Relaxed crystal structures

Bi2S2ICl (Pmm2), relaxed in r2SCAN+D4:
{"group": "Pmm2", "cell": {"a": 4.157, "b": 5.543, "c": 8.307}, "sites": [["Bi", "1a", 0, 0, 0], ["Bi", "1d", 0.5, 0.5, 0.282], ["S", "1b", 0, 0.5, 0.0544], ["S", "1c", 0.5, 0, 0.2267], ["I", "1b", 0, 0.5, 0.5554], ["Cl", "1c", 0.5, 0, 0.7777]]}

Bi4As2Se3 (P-3m1), relaxed in r2SCAN+D4:
{"group": "P-3m1", "cell": {"a": 4.176, "c": 16.784}, "sites": [["Bi", "2c", 0, 0, 0.3257], ["Bi", "2d", "1/3", "2/3", 0.1151], ["As", "2d", "1/3", "2/3", 0.7909], ["Se", "1a", 0, 0, 0], ["Se", "2d", "1/3", "2/3", 0.4166]]}

Bi2SeS2 (R-3m), relaxed in r2SCAN+D4:
{"group": "R-3m", "cell": {"a": 4.069, "c": 28.66}, "sites": [["Bi", "6c", 0, 0, 0.4022], ["Se", "3a", 0, 0, 0], ["S", "6c", 0, 0, 0.2157]]}

LaBiOS2 (P4/nmm), relaxed in r2SCAN+D4:
{"group": "P4/nmm", "origin": 2, "cell": {"a": 4.032, "c": 14.026}, "sites": [["La", "2c", 0.25, 0.25, 0.0892], ["Bi", "2c", 0.25, 0.25, 0.6308], ["O", "2a", 0.75, 0.25, 0], ["S", "2c", 0.25, 0.25, 0.3904], ["S", "2c", 0.25, 0.25, 0.8082]]}

Bi2AlS4Br (C2/m), relaxed in r2SCAN+D4:
{"group": "C2/m", "cell": {"a": 12.09, "b": 3.776, "c": 9.491, "beta": 117.64}, "sites": [["Bi", "4i", 0.2055, 0, 0.7599], ["Al", "2a", 0, 0, 0], ["S", "4i", 0.1539, 0, 0.2722], ["S", "4i", 0.3907, 0, 0.0565], ["Br", "2d", 0, 0.5, 0.5]]}

Bi2AlS4Br (Pm), relaxed in r2SCAN+D4:
{"group": "Pm", "cell": {"a": 7.605, "b": 3.876, "c": 8.313, "beta": 110.59}, "sites": [["Bi", "1b", 0, 0.5, 0], ["Bi", "1a", 0.4205, 0, 0.3909], ["Al", "1a", 0.4967, 0, 0.8897], ["S", "1a", 0.3076, 0, 0.0509], ["S", "1a", 0.7954, 0, 0.0737], ["S", "1b", 0.1506, 0.5, 0.3273], ["S", "1b", 0.4349, 0.5, 0.7348], ["Br", "1b", 0.7183, 0.5, 0.4192]]}

Y2Bi2As2Se3 (P-3m1), relaxed in r2SCAN+D4:
{"group": "P-3m1", "cell": {"a": 4.125, "c": 16.76}, "sites": [["Bi", "2c", 0, 0, 0.3196], ["Y", "2d", "1/3", "2/3", 0.1096], ["As", "2d", "1/3", "2/3", 0.8017], ["Se", "1a", 0, 0, 0], ["Se", "2d", "1/3", "2/3", 0.4133]]}

Bi2SeS2 (R3m), relaxed in r2SCAN+D4:
{"group": "R3m", "cell": {"a": 4.06, "c": 28.692}, "sites": [["Bi", "3a", 0, 0, 0.3976], ["Bi", "3a", 0, 0, 0.6023], ["S", "3a", 0, 0, -0.0005], ["S", "3a", 0, 0, 0.2198], ["Se", "3a", 0, 0, 0.7863]]}
